Relaxed structures from a DFT study of Cl at the coincidence interface of Cu(111) with Ti(0001)

They can include metastable forms and reference structures, such as a clean host or a free molecule. Learned potentials proposed many of the starting structures, and made any amorphous part.

A periodic cell (ClCu83Ti36), relaxed in r2SCAN with the first 21 atoms held:
120
Lattice="7.5846 4.379 0 -7.5846 4.379 0 0 0 23.9018" pbc="T T T"
Ti -0.795 1.485 19.975
Ti -3.324 2.944 19.976
Ti 1.733 2.944 19.976
Ti -5.852 4.404 19.991
Ti -0.795 4.404 19.991
Ti 4.261 4.404 19.991
Ti -3.324 5.864 19.975
Ti 1.733 5.864 19.975
Ti -0.795 7.323 19.976
Cu -2.06 2.221 22.222
Cu 0.474 2.211 22.222
Cu 2.997 2.221 22.222
Cu -3.33 4.401 22.222
Cu 1.727 4.401 22.222
Cu 6.783 4.401 22.222
Cu -2.054 6.59 22.222
Cu 0.469 6.6 22.222
Cu 3.002 6.59 22.222
Cu -5.852 4.404 22.43
Cu -0.795 4.404 22.43
Cu 4.261 4.404 22.43
Cu -0.792 1.48 0.438
Cu -3.32 5.859 0.438
Cu 1.736 5.859 0.438
Cu 1.736 1.5 0.48
Cu -4.566 3.66 0.478
Cu -2.072 3.66 0.479
Cu 0.488 3.659 0.48
Cu 2.982 3.659 0.478
Cu 5.545 3.66 0.478
Cu -0.791 5.88 0.48
Cu 4.264 5.879 0.481
Cu 0.455 8.04 0.478
Cu 0.472 0.748 2.523
Cu -3.317 2.936 2.542
Cu -0.79 2.933 2.526
Cu 1.737 2.934 2.543
Cu 4.265 2.934 2.522
Cu -4.58 5.126 2.522
Cu -2.054 5.128 2.522
Cu 0.475 5.125 2.524
Cu 2.998 5.124 2.522
Cu 5.532 5.128 2.523
Cu -0.79 7.317 2.541
Cu 1.739 7.312 2.52
Cu -2.051 2.201 4.595
Cu 0.474 2.2 4.591
Cu 3.007 2.2 4.589
Cu -5.843 4.392 4.581
Cu -3.314 4.396 4.582
Cu -0.788 4.392 4.586
Cu 1.739 4.391 4.589
Cu 4.269 4.394 4.58
Cu 6.797 4.397 4.588
Cu -2.054 6.584 4.585
Cu 0.478 6.58 4.582
Cu 3.003 6.578 4.581
Cu 1.743 1.47 6.648
Cu -4.571 3.662 6.633
Cu -2.051 3.66 6.644
Cu 0.478 3.658 6.648
Cu 3.016 3.659 6.634
Cu 5.54 3.67 6.643
Cu 1.742 5.844 6.646
Cu -0.787 5.851 6.641
Cu 0.481 8.033 6.631
Cu -0.785 1.475 6.659
Cu -3.307 5.849 6.651
Cu 4.264 5.846 6.651
Cu 0.47 0.717 8.694
Cu -3.321 2.929 8.698
Cu -0.766 2.931 8.715
Cu 1.754 2.934 8.693
Cu 4.308 2.943 8.696
Cu -4.585 5.135 8.7
Cu -2.045 5.093 8.716
Cu 0.458 5.11 8.703
Cu 3.004 5.093 8.713
Cu 5.53 5.144 8.725
Cu -0.781 7.301 8.695
Cu 1.759 7.294 8.676
Cu 3.157 2.314 10.75
Cu -2.054 2.309 10.761
Cu -5.756 4.208 10.765
Cu 6.607 4.282 10.778
Cu -3.389 4.396 10.791
Cu 1.657 4.437 10.761
Cu -1.988 6.45 10.812
Cu 3.056 6.49 10.816
Cu 0.5 6.626 10.772
Cu -0.781 4.382 10.874
Cu 4.245 4.421 10.882
Cl 0.784 1.675 11.539
Ti -5.005 2.956 13.13
Ti 5.092 2.993 13.097
Ti -2.428 4.403 13.097
Ti 2.629 4.431 13.095
Ti -4.942 5.819 13.13
Ti 0.019 5.828 13.089
Ti 5.053 5.834 13.092
Ti 0.07 8.714 13.139
Ti -0.018 3.07 13.185
Ti -0.813 1.477 15.322
Ti 1.75 2.946 15.323
Ti -3.301 2.953 15.333
Ti -3.307 5.866 15.343
Ti 1.713 5.854 15.325
Ti -0.799 7.311 15.348
Ti -5.845 4.409 15.36
Ti -0.809 4.44 15.411
Ti 4.259 4.414 15.365
Ti -2.48 1.477 17.749
Ti -5.013 2.956 17.747
Ti 5.102 2.955 17.75
Ti 2.586 4.402 17.748
Ti 0.046 2.952 17.751
Ti -7.52 4.408 17.751
Ti -2.471 4.408 17.757
Ti -5.013 5.856 17.752
Ti 0.045 5.861 17.757

A periodic cell (ClCu83Ti36), relaxed in r2SCAN with the first 21 atoms held:
120
Lattice="7.5846 4.379 0 -7.5846 4.379 0 0 0 23.9018" pbc="T T T"
Ti -0.795 1.485 19.975
Ti -3.324 2.944 19.976
Ti 1.733 2.944 19.976
Ti -5.852 4.404 19.991
Ti -0.795 4.404 19.991
Ti 4.261 4.404 19.991
Ti -3.324 5.864 19.975
Ti 1.733 5.864 19.975
Ti -0.795 7.323 19.976
Cu -2.06 2.221 22.222
Cu 0.474 2.211 22.222
Cu 2.997 2.221 22.222
Cu -3.33 4.401 22.222
Cu 1.727 4.401 22.222
Cu 6.783 4.401 22.222
Cu -2.054 6.59 22.222
Cu 0.469 6.6 22.222
Cu 3.002 6.59 22.222
Cu -5.852 4.404 22.43
Cu -0.795 4.404 22.43
Cu 4.261 4.404 22.43
Cu -0.793 1.486 0.435
Cu -3.322 5.866 0.436
Cu 1.737 5.866 0.435
Cu 1.736 1.506 0.477
Cu -4.568 3.666 0.477
Cu -2.073 3.666 0.479
Cu 0.489 3.666 0.478
Cu 2.982 3.666 0.479
Cu 5.545 3.665 0.478
Cu -0.792 5.885 0.478
Cu 4.265 5.886 0.477
Cu 0.455 8.045 0.478
Cu 0.471 0.758 2.521
Cu -3.32 2.948 2.539
Cu -0.79 2.942 2.52
Cu 1.737 2.945 2.539
Cu 4.265 2.944 2.52
Cu -4.582 5.138 2.521
Cu -2.058 5.138 2.52
Cu 0.477 5.138 2.52
Cu 3.001 5.138 2.52
Cu 5.531 5.137 2.52
Cu -0.79 7.326 2.539
Cu 1.738 7.322 2.521
Cu -2.055 2.217 4.579
Cu 0.473 2.218 4.586
Cu 3.006 2.216 4.585
Cu -5.846 4.407 4.578
Cu -3.316 4.41 4.586
Cu -0.789 4.407 4.575
Cu 1.741 4.406 4.579
Cu 4.268 4.407 4.583
Cu 6.795 4.41 4.584
Cu -2.053 6.599 4.579
Cu 0.476 6.595 4.587
Cu 3.001 6.595 4.584
Cu -0.795 1.496 6.634
Cu 1.74 1.49 6.636
Cu -4.575 3.682 6.637
Cu -2.047 3.674 6.64
Cu 0.483 3.685 6.64
Cu 3.01 3.675 6.644
Cu 5.539 3.684 6.644
Cu -3.304 5.875 6.636
Cu -0.792 5.87 6.64
Cu 1.743 5.858 6.635
Cu 4.266 5.87 6.644
Cu 0.48 8.055 6.636
Cu 0.461 0.748 8.669
Cu 1.751 2.937 8.704
Cu -3.326 2.954 8.707
Cu -0.763 2.961 8.698
Cu 4.302 2.954 8.707
Cu -2.048 5.116 8.699
Cu 2.998 5.113 8.705
Cu -4.577 5.163 8.673
Cu 0.46 5.153 8.699
Cu 5.517 5.164 8.706
Cu -0.774 7.341 8.706
Cu 1.766 7.319 8.672
Cu 0.487 2.182 10.736
Cu -3.348 4.432 10.744
Cu 0.518 6.621 10.746
Cu -1.999 2.328 10.785
Cu 3.092 2.373 10.796
Cu 1.633 4.4 10.778
Cu 6.626 4.408 10.791
Cu -1.974 6.507 10.779
Cu 3.106 6.453 10.79
Cu -0.781 4.409 10.909
Cu 4.273 4.409 10.853
Cl -5.856 4.411 11.477
Ti -2.498 1.45 13.064
Ti 0.018 3.011 13.123
Ti 5.088 2.971 13.063
Ti -2.401 4.391 13.13
Ti 2.615 4.398 13.066
Ti 0.003 5.8 13.131
Ti 0.012 0.017 13.173
Ti 2.604 1.509 13.171
Ti -4.992 2.91 13.163
Ti -0.813 1.504 15.341
Ti -3.308 2.932 15.344
Ti 1.727 2.962 15.345
Ti 4.264 4.399 15.323
Ti 1.728 5.841 15.34
Ti -3.297 5.87 15.344
Ti -0.816 7.306 15.349
Ti -5.849 4.4 15.374
Ti -0.792 4.399 15.411
Ti -2.486 1.47 17.745
Ti 5.098 2.955 17.747
Ti 2.593 4.401 17.745
Ti -5.016 2.956 17.757
Ti 0.046 2.951 17.758
Ti -7.519 4.403 17.756
Ti -2.467 4.4 17.757
Ti -5.013 5.847 17.757
Ti 0.044 5.852 17.757

A periodic cell (ClCu84Ti36), relaxed in r2SCAN with the first 21 atoms held:
121
Lattice="7.5846 4.379 0 -7.5846 4.379 0 0 0 23.9018" pbc="T T T"
Ti -0.795 1.485 19.975
Ti -3.324 2.944 19.976
Ti 1.733 2.944 19.976
Ti -5.852 4.404 19.991
Ti -0.795 4.404 19.991
Ti 4.261 4.404 19.991
Ti -3.324 5.864 19.975
Ti 1.733 5.864 19.975
Ti -0.795 7.323 19.976
Cu -2.06 2.221 22.222
Cu 0.474 2.211 22.222
Cu 2.997 2.221 22.222
Cu -3.33 4.401 22.222
Cu 1.727 4.401 22.222
Cu 6.783 4.401 22.222
Cu -2.054 6.59 22.222
Cu 0.469 6.6 22.222
Cu 3.002 6.59 22.222
Cu -5.852 4.404 22.43
Cu -0.795 4.404 22.43
Cu 4.261 4.404 22.43
Cu -0.783 1.488 0.429
Cu -3.312 5.867 0.428
Cu 1.745 5.867 0.428
Cu 1.745 1.508 0.467
Cu -4.559 3.667 0.468
Cu -2.066 3.667 0.469
Cu 0.498 3.668 0.469
Cu 2.99 3.667 0.472
Cu 5.554 3.666 0.467
Cu -0.782 5.887 0.469
Cu 4.273 5.886 0.469
Cu 0.462 8.046 0.471
Cu 0.488 0.761 2.504
Cu -3.303 2.949 2.52
Cu -0.775 2.947 2.502
Cu 1.753 2.948 2.524
Cu 4.283 2.945 2.504
Cu -4.566 5.14 2.501
Cu -2.04 5.14 2.503
Cu 0.493 5.141 2.505
Cu 3.016 5.139 2.505
Cu 5.548 5.138 2.505
Cu -0.774 7.329 2.526
Cu 1.754 7.325 2.504
Cu -2.028 2.22 4.558
Cu 0.493 2.223 4.559
Cu 3.029 2.218 4.559
Cu -5.821 4.411 4.554
Cu -3.293 4.414 4.554
Cu -0.762 4.413 4.554
Cu 1.765 4.413 4.562
Cu 4.293 4.407 4.557
Cu 6.823 4.415 4.564
Cu -2.029 6.6 4.561
Cu 0.504 6.601 4.563
Cu 3.028 6.599 4.557
Cu -0.761 1.498 6.619
Cu 1.76 1.498 6.599
Cu -4.545 3.686 6.599
Cu -2.013 3.684 6.597
Cu 0.512 3.691 6.609
Cu 3.04 3.672 6.61
Cu 5.576 3.686 6.61
Cu -3.279 5.875 6.61
Cu -0.75 5.877 6.61
Cu 1.78 5.872 6.615
Cu 4.299 5.865 6.603
Cu 0.516 8.062 6.615
Cu -3.263 2.947 8.623
Cu -2.001 5.131 8.648
Cu -4.576 5.171 8.62
Cu 0.497 0.755 8.667
Cu -0.726 2.963 8.664
Cu 1.773 2.959 8.669
Cu 4.351 2.962 8.659
Cu 3.046 5.106 8.661
Cu 0.52 5.162 8.669
Cu 5.55 5.162 8.675
Cu -0.734 7.331 8.673
Cu 1.806 7.335 8.663
Cu -3.401 4.416 10.608
Cu 3.13 2.306 10.684
Cu 6.723 4.412 10.718
Cu 3.156 6.516 10.679
Cu 0.585 2.15 10.758
Cu -1.942 2.33 10.756
Cu -5.825 4.411 10.764
Cu -0.694 4.41 10.757
Cu 1.719 4.421 10.773
Cu 4.313 4.401 10.831
Cu -1.934 6.493 10.757
Cu 0.584 6.679 10.764
Ti -2.288 4.37 12.787
Ti 2.313 1.585 12.868
Ti 2.33 7.192 12.872
Ti 0.009 0.006 13.022
Ti 5.083 3.013 13.038
Ti 5.078 5.775 13.035
Ti -0.025 2.997 13.065
Ti 2.605 4.381 13.094
Ti -0.037 5.802 13.064
Cl -4.138 4.401 14.084
Ti -0.811 1.455 15.326
Ti 1.684 5.827 15.347
Ti -0.808 7.345 15.337
Ti 1.684 2.966 15.361
Ti -0.808 4.399 15.395
Ti 4.277 4.402 15.391
Ti -3.291 2.814 15.496
Ti -5.963 4.398 15.483
Ti -3.287 5.984 15.499
Ti 2.543 1.491 17.737
Ti -5.039 2.931 17.738
Ti 0.028 2.96 17.74
Ti -2.46 4.399 17.732
Ti 2.588 4.399 17.74
Ti 0.025 5.842 17.738
Ti -2.474 1.45 17.777
Ti 5.112 2.975 17.779
Ti -7.543 4.402 17.765

A periodic cell (ClCu83Ti36), relaxed in r2SCAN with the first 21 atoms held:
120
Lattice="7.5846 4.379 0 -7.5846 4.379 0 0 0 23.9018" pbc="T T T"
Ti -0.795 1.485 19.975
Ti -3.324 2.944 19.976
Ti 1.733 2.944 19.976
Ti -5.852 4.404 19.991
Ti -0.795 4.404 19.991
Ti 4.261 4.404 19.991
Ti -3.324 5.864 19.975
Ti 1.733 5.864 19.975
Ti -0.795 7.323 19.976
Cu -2.06 2.221 22.222
Cu 0.474 2.211 22.222
Cu 2.997 2.221 22.222
Cu -3.33 4.401 22.222
Cu 1.727 4.401 22.222
Cu 6.783 4.401 22.222
Cu -2.054 6.59 22.222
Cu 0.469 6.6 22.222
Cu 3.002 6.59 22.222
Cu -5.852 4.404 22.43
Cu -0.795 4.404 22.43
Cu 4.261 4.404 22.43
Cu -0.777 1.493 0.439
Cu -3.306 5.871 0.437
Cu 1.752 5.871 0.436
Cu 1.749 1.512 0.475
Cu -4.553 3.673 0.476
Cu -2.059 3.672 0.482
Cu 0.502 3.673 0.477
Cu 2.996 3.672 0.481
Cu 5.56 3.673 0.476
Cu -0.777 5.89 0.475
Cu 4.281 5.891 0.477
Cu 0.467 8.051 0.482
Cu 0.5 0.77 2.523
Cu -3.291 2.959 2.541
Cu -0.762 2.955 2.521
Cu 1.763 2.958 2.539
Cu 4.292 2.956 2.516
Cu -2.029 5.15 2.522
Cu 0.503 5.15 2.519
Cu 5.56 5.149 2.522
Cu -4.558 5.151 2.516
Cu 3.031 5.151 2.517
Cu -0.765 7.333 2.536
Cu 1.765 7.334 2.517
Cu -2.009 2.235 4.583
Cu 0.518 2.232 4.585
Cu 3.047 2.236 4.586
Cu -5.801 4.423 4.584
Cu -3.287 4.436 4.571
Cu -0.747 4.429 4.576
Cu 1.794 4.435 4.57
Cu 4.309 4.426 4.583
Cu 6.839 4.414 4.573
Cu -2.016 6.618 4.587
Cu 0.52 6.617 4.586
Cu 3.044 6.615 4.585
Cu -0.735 1.481 6.609
Cu 1.794 1.51 6.647
Cu -4.521 3.705 6.646
Cu -2.021 3.715 6.599
Cu 0.557 3.72 6.589
Cu 3.064 3.7 6.644
Cu 5.59 3.706 6.645
Cu -0.736 5.893 6.64
Cu 1.8 5.894 6.647
Cu 4.326 5.896 6.646
Cu 0.538 8.081 6.649
Cu -3.261 5.894 6.651
Cu 0.584 0.711 8.741
Cu -3.296 2.977 8.709
Cu 1.901 2.97 8.728
Cu 4.36 2.983 8.731
Cu 5.549 5.132 8.718
Cu -4.519 5.173 8.727
Cu -2.02 5.204 8.707
Cu 3.077 5.157 8.719
Cu 0.564 5.254 8.711
Cu -0.72 7.359 8.718
Cu 1.831 7.357 8.73
Cl -0.576 2.995 8.961
Cu 3.177 2.342 10.845
Cu 6.782 4.419 10.786
Cu -3.327 4.454 10.792
Cu 1.771 4.478 10.776
Cu -1.894 6.545 10.814
Cu 3.187 6.559 10.818
Cu 0.622 6.696 10.839
Cu -5.747 4.392 10.889
Cu 4.365 4.446 10.896
Cu 0.729 2.121 11.005
Cu -1.892 2.333 10.959
Cu -0.674 4.474 11.034
Ti -5.059 2.949 13.115
Ti 5.048 2.958 13.115
Ti -7.519 4.405 13.095
Ti -2.474 4.386 13.118
Ti 2.577 4.35 13.1
Ti -5.057 5.814 13.108
Ti 0.002 5.848 13.129
Ti 5.032 5.795 13.135
Ti -0.033 2.966 13.198
Ti -3.33 2.942 15.339
Ti -3.351 5.846 15.339
Ti 1.72 5.832 15.329
Ti -0.816 7.331 15.336
Ti -0.832 1.449 15.354
Ti 1.721 2.927 15.35
Ti -5.888 4.391 15.362
Ti -0.834 4.423 15.394
Ti 4.213 4.386 15.381
Ti -5.021 2.947 17.749
Ti 5.092 2.947 17.75
Ti -2.499 1.467 17.757
Ti 0.029 2.95 17.756
Ti -7.534 4.4 17.756
Ti -2.48 4.399 17.758
Ti 2.572 4.396 17.755
Ti -5.024 5.847 17.753
Ti 0.036 5.854 17.755

A periodic cell (ClCu84Ti36), relaxed in r2SCAN with the first 21 atoms held:
121
Lattice="7.5846 4.379 0 -7.5846 4.379 0 0 0 23.9018" pbc="T T T"
Ti -0.795 1.485 19.975
Ti -3.324 2.944 19.976
Ti 1.733 2.944 19.976
Ti -5.852 4.404 19.991
Ti -0.795 4.404 19.991
Ti 4.261 4.404 19.991
Ti -3.324 5.864 19.975
Ti 1.733 5.864 19.975
Ti -0.795 7.323 19.976
Cu -2.06 2.221 22.222
Cu 0.474 2.211 22.222
Cu 2.997 2.221 22.222
Cu -3.33 4.401 22.222
Cu 1.727 4.401 22.222
Cu 6.783 4.401 22.222
Cu -2.054 6.59 22.222
Cu 0.469 6.6 22.222
Cu 3.002 6.59 22.222
Cu -5.852 4.404 22.43
Cu -0.795 4.404 22.43
Cu 4.261 4.404 22.43
Cu -0.834 1.495 0.423
Cu -3.361 5.875 0.427
Cu 1.697 5.872 0.427
Cu 1.695 1.515 0.461
Cu -4.604 3.671 0.47
Cu -2.113 3.677 0.464
Cu 0.452 3.672 0.47
Cu 2.946 3.676 0.464
Cu 5.51 3.671 0.474
Cu -0.83 5.893 0.465
Cu 4.224 5.893 0.467
Cu 0.417 8.052 0.465
Cu 0.397 0.772 2.49
Cu -3.392 2.963 2.518
Cu -0.864 2.96 2.497
Cu 1.669 2.96 2.514
Cu 4.198 2.962 2.508
Cu 0.404 5.149 2.501
Cu -4.657 5.154 2.492
Cu -2.13 5.157 2.499
Cu 2.931 5.151 2.503
Cu 5.46 5.152 2.501
Cu -0.859 7.335 2.523
Cu 1.668 7.333 2.505
Cu -2.161 2.241 4.55
Cu 0.37 2.237 4.539
Cu -5.953 4.427 4.539
Cu -3.434 4.443 4.539
Cu -0.896 4.433 4.547
Cu 1.641 4.426 4.549
Cu 6.693 4.426 4.548
Cu 2.904 2.24 4.551
Cu 4.173 4.435 4.566
Cu -2.154 6.621 4.574
Cu 0.376 6.606 4.562
Cu 2.904 6.613 4.566
Cu -0.926 1.513 6.574
Cu 1.609 1.517 6.586
Cu -4.726 3.712 6.595
Cu -2.23 3.732 6.559
Cu 0.345 3.704 6.581
Cu 2.889 3.707 6.594
Cu 5.413 3.721 6.631
Cu -3.451 5.911 6.617
Cu -0.919 5.889 6.634
Cu 1.613 5.864 6.61
Cu 4.142 5.904 6.646
Cu 0.341 8.072 6.584
Cu -1.052 3.033 8.507
Cu 0.314 0.769 8.607
Cu 1.617 2.996 8.622
Cu 1.572 7.287 8.594
Cu -3.527 3.01 8.689
Cu 4.151 3.01 8.669
Cu 0.298 5.14 8.702
Cu 2.861 5.13 8.686
Cu -4.734 5.199 8.661
Cu -2.23 5.166 8.688
Cu 5.389 5.21 8.727
Cu -0.935 7.369 8.687
Cu 0.068 2.428 10.376
Cu -5.964 4.206 10.554
Cu 2.977 2.41 10.733
Cu 2.84 6.513 10.737
Cu -2.192 6.561 10.723
Cu -2.29 2.396 10.799
Cu 6.511 4.422 10.821
Cu 1.486 4.481 10.811
Cu 0.276 6.68 10.796
Cu -3.57 4.481 10.852
Cu -0.98 4.507 10.903
Cu 4.129 4.484 10.872
Cl 1.133 1.429 11.962
Ti -2.441 1.423 13.115
Ti -4.898 2.933 13.085
Ti -2.372 4.391 13.138
Ti 2.693 4.424 13.102
Ti 0.124 5.791 13.135
Ti -2.384 7.344 13.074
Ti 0.04 3.043 13.162
Ti 0.095 8.629 13.278
Ti -4.713 5.857 13.378
Ti -3.279 2.944 15.345
Ti 1.822 5.877 15.341
Ti -0.744 1.49 15.376
Ti 1.761 2.979 15.388
Ti -5.763 4.337 15.413
Ti 4.334 4.326 15.353
Ti -0.726 4.378 15.43
Ti -0.76 7.264 15.423
Ti -3.14 5.856 15.467
Ti -2.466 1.461 17.745
Ti 0.072 2.941 17.777
Ti -4.987 2.957 17.763
Ti 5.132 2.964 17.775
Ti -7.485 4.399 17.77
Ti -2.427 4.381 17.771
Ti 2.621 4.398 17.753
Ti -4.988 5.848 17.757
Ti 0.074 5.836 17.756

A periodic cell (ClCu84Ti36), relaxed in r2SCAN with the first 21 atoms held:
121
Lattice="7.5846 4.379 0 -7.5846 4.379 0 0 0 23.9018" pbc="T T T"
Ti -0.795 1.485 19.975
Ti -3.324 2.944 19.976
Ti 1.733 2.944 19.976
Ti -5.852 4.404 19.991
Ti -0.795 4.404 19.991
Ti 4.261 4.404 19.991
Ti -3.324 5.864 19.975
Ti 1.733 5.864 19.975
Ti -0.795 7.323 19.976
Cu -2.06 2.221 22.222
Cu 0.474 2.211 22.222
Cu 2.997 2.221 22.222
Cu -3.33 4.401 22.222
Cu 1.727 4.401 22.222
Cu 6.783 4.401 22.222
Cu -2.054 6.59 22.222
Cu 0.469 6.6 22.222
Cu 3.002 6.59 22.222
Cu -5.852 4.404 22.43
Cu -0.795 4.404 22.43
Cu 4.261 4.404 22.43
Cu -0.794 1.486 0.425
Cu -3.322 5.865 0.43
Cu 1.735 5.865 0.427
Cu 1.736 1.507 0.469
Cu -4.569 3.665 0.471
Cu -2.076 3.666 0.469
Cu 0.49 3.665 0.47
Cu 2.982 3.667 0.472
Cu 5.545 3.664 0.469
Cu -0.793 5.884 0.471
Cu 4.263 5.886 0.47
Cu 0.453 8.043 0.471
Cu 0.469 0.757 2.5
Cu -3.322 2.949 2.526
Cu -0.792 2.942 2.499
Cu 1.739 2.946 2.526
Cu 4.265 2.943 2.507
Cu -4.584 5.137 2.507
Cu -2.059 5.135 2.507
Cu 0.476 5.136 2.506
Cu 2.998 5.139 2.506
Cu 5.53 5.137 2.5
Cu -0.794 7.322 2.526
Cu 1.734 7.32 2.506
Cu -2.053 2.218 4.553
Cu 0.474 2.215 4.552
Cu 3.009 2.215 4.57
Cu -5.852 4.406 4.552
Cu -3.321 4.414 4.569
Cu -0.788 4.401 4.552
Cu 1.743 4.409 4.566
Cu 4.269 4.41 4.553
Cu 6.793 4.407 4.553
Cu -2.059 6.59 4.569
Cu 0.473 6.59 4.566
Cu 2.997 6.599 4.565
Cu -0.789 1.489 6.6
Cu 1.739 1.489 6.603
Cu -4.596 3.697 6.609
Cu -2.054 3.676 6.604
Cu 0.483 3.676 6.603
Cu 3.029 3.682 6.609
Cu 5.534 3.678 6.603
Cu -0.797 5.843 6.609
Cu 1.74 5.868 6.626
Cu 4.266 5.874 6.604
Cu 0.471 8.051 6.604
Cu -3.316 5.868 6.654
Cu 0.476 0.743 8.647
Cu -3.368 2.981 8.618
Cu -0.771 2.956 8.648
Cu 1.796 2.978 8.617
Cu 5.519 5.149 8.649
Cu -0.79 7.264 8.616
Cu 4.313 2.955 8.715
Cu -2.068 5.097 8.714
Cu 0.466 5.136 8.677
Cu 3.012 5.129 8.675
Cu -4.607 5.173 8.715
Cu 1.744 7.338 8.677
Cu 0.675 2.261 10.58
Cu -2.182 2.375 10.582
Cu 6.735 4.214 10.576
Cu 3.081 2.317 10.823
Cu -5.838 4.403 10.829
Cu -3.437 4.428 10.822
Cu -0.783 4.416 10.829
Cu 1.659 4.444 10.754
Cu 4.262 4.407 10.83
Cu -2.003 6.483 10.821
Cu 3.02 6.509 10.751
Cu 0.551 6.653 10.757
Cl -0.79 1.477 12.156
Ti -4.949 3.056 13.05
Ti 5.022 2.964 13.12
Ti 2.648 4.301 13.056
Ti -2.42 4.466 13.123
Ti -4.982 5.784 13.121
Ti -0.075 5.857 13.056
Ti 0.233 3.261 13.17
Ti 4.741 5.87 13.179
Ti 0.233 8.458 13.178
Ti 1.733 5.869 15.216
Ti -0.795 1.489 15.396
Ti 1.768 2.927 15.415
Ti -3.331 2.989 15.418
Ti -5.856 4.39 15.438
Ti -0.779 4.403 15.439
Ti 4.252 4.415 15.439
Ti -3.325 5.868 15.353
Ti -0.836 7.297 15.419
Ti -5.026 2.925 17.747
Ti 2.573 4.426 17.747
Ti 0.074 5.853 17.747
Ti 0.034 0.054 17.751
Ti -2.443 1.479 17.753
Ti 0.03 2.912 17.754
Ti 5.081 2.944 17.768
Ti -2.463 4.423 17.767
Ti -4.995 5.837 17.767

A slab (ClCu84Ti36, net moment 8.7 μB), relaxed in r2SCAN with the first 21 atoms held:
121
Lattice="7.5846 4.379 0 -7.5846 4.379 0 0 0 34.55" pbc="T T F"
Ti -0.796 1.485 13.37
Ti -3.325 2.944 13.371
Ti 1.732 2.944 13.371
Ti -5.853 4.404 13.387
Ti -0.796 4.404 13.387
Ti 4.26 4.404 13.387
Ti -3.324 5.863 13.37
Ti 1.732 5.863 13.37
Ti -0.796 7.323 13.371
Cu -2.06 2.221 15.617
Cu 0.474 2.211 15.617
Cu 2.997 2.221 15.617
Cu -3.33 4.401 15.617
Cu 1.726 4.401 15.617
Cu 6.783 4.401 15.617
Cu -2.054 6.59 15.617
Cu 0.468 6.6 15.617
Cu 3.002 6.59 15.617
Cu -5.853 4.404 15.825
Cu -0.796 4.404 15.825
Cu 4.26 4.404 15.825
Cl 0.893 1.479 4.624
Ti 0.027 2.979 6.431
Ti -7.561 4.368 6.437
Ti -4.965 5.866 6.436
Ti -2.509 1.488 6.539
Ti -4.991 2.913 6.538
Ti -2.485 4.403 6.521
Ti 2.587 4.429 6.54
Ti 0.05 5.867 6.521
Ti -2.479 7.322 6.518
Ti -0.781 1.486 8.671
Ti -3.323 2.946 8.728
Ti 1.724 2.932 8.672
Ti -5.857 4.412 8.667
Ti -0.788 4.391 8.699
Ti 4.263 4.399 8.721
Ti -3.335 5.865 8.704
Ti 1.73 5.864 8.728
Ti -0.791 7.332 8.705
Ti -2.486 1.467 11.15
Ti -5.02 2.963 11.149
Ti 0.04 2.957 11.13
Ti -7.517 4.406 11.13
Ti 2.592 4.398 11.149
Ti -5.022 5.846 11.13
Ti 5.095 2.959 11.152
Ti -2.461 4.403 11.152
Ti 0.037 5.846 11.152
Cu -0.792 1.486 17.743
Cu -3.32 5.865 17.743
Cu 1.736 5.865 17.743
Cu 1.736 1.506 17.785
Cu -4.569 3.666 17.784
Cu -2.073 3.667 17.786
Cu 0.488 3.666 17.784
Cu 2.983 3.667 17.786
Cu 5.544 3.666 17.784
Cu -0.792 5.885 17.784
Cu 4.264 5.885 17.785
Cu 0.455 8.046 17.786
Cu 0.47 0.758 19.836
Cu -0.792 2.943 19.836
Cu 4.265 2.943 19.836
Cu -4.582 5.137 19.835
Cu -2.058 5.137 19.836
Cu 0.474 5.137 19.835
Cu 2.998 5.137 19.836
Cu 5.53 5.137 19.835
Cu 1.736 7.322 19.836
Cu -3.32 2.947 19.854
Cu 1.736 2.947 19.854
Cu -0.792 7.326 19.853
Cu -2.056 2.216 21.907
Cu 0.47 2.216 21.906
Cu 3.001 2.216 21.907
Cu -5.849 4.406 21.902
Cu -3.321 4.407 21.907
Cu -0.793 4.405 21.902
Cu 1.735 4.407 21.907
Cu 4.264 4.406 21.902
Cu 6.792 4.407 21.907
Cu -2.058 6.595 21.906
Cu 0.473 6.594 21.907
Cu 2.998 6.595 21.906
Cu -0.79 1.488 23.973
Cu 1.738 1.488 23.971
Cu -4.582 3.678 23.971
Cu -2.054 3.678 23.971
Cu 0.474 3.678 23.971
Cu 3.002 3.678 23.971
Cu 5.53 3.678 23.971
Cu -3.318 5.867 23.973
Cu -0.79 5.867 23.971
Cu 1.739 5.867 23.973
Cu 4.266 5.867 23.971
Cu 0.474 8.056 23.971
Cu 0.477 0.76 26.03
Cu -3.315 2.949 26.03
Cu -0.787 2.95 26.03
Cu 1.741 2.949 26.03
Cu 4.269 2.95 26.03
Cu -4.579 5.139 26.03
Cu -2.051 5.139 26.03
Cu 0.477 5.139 26.03
Cu 3.005 5.139 26.03
Cu 5.534 5.139 26.03
Cu -0.787 7.328 26.03
Cu 1.741 7.328 26.03
Cu -2.051 2.22 28.072
Cu 0.477 2.219 28.072
Cu 3.005 2.22 28.072
Cu -5.844 4.409 28.072
Cu -3.315 4.409 28.072
Cu -0.787 4.409 28.072
Cu 1.741 4.409 28.072
Cu 4.269 4.409 28.072
Cu 6.797 4.409 28.072
Cu -2.051 6.598 28.072
Cu 0.477 6.598 28.072
Cu 3.005 6.598 28.072
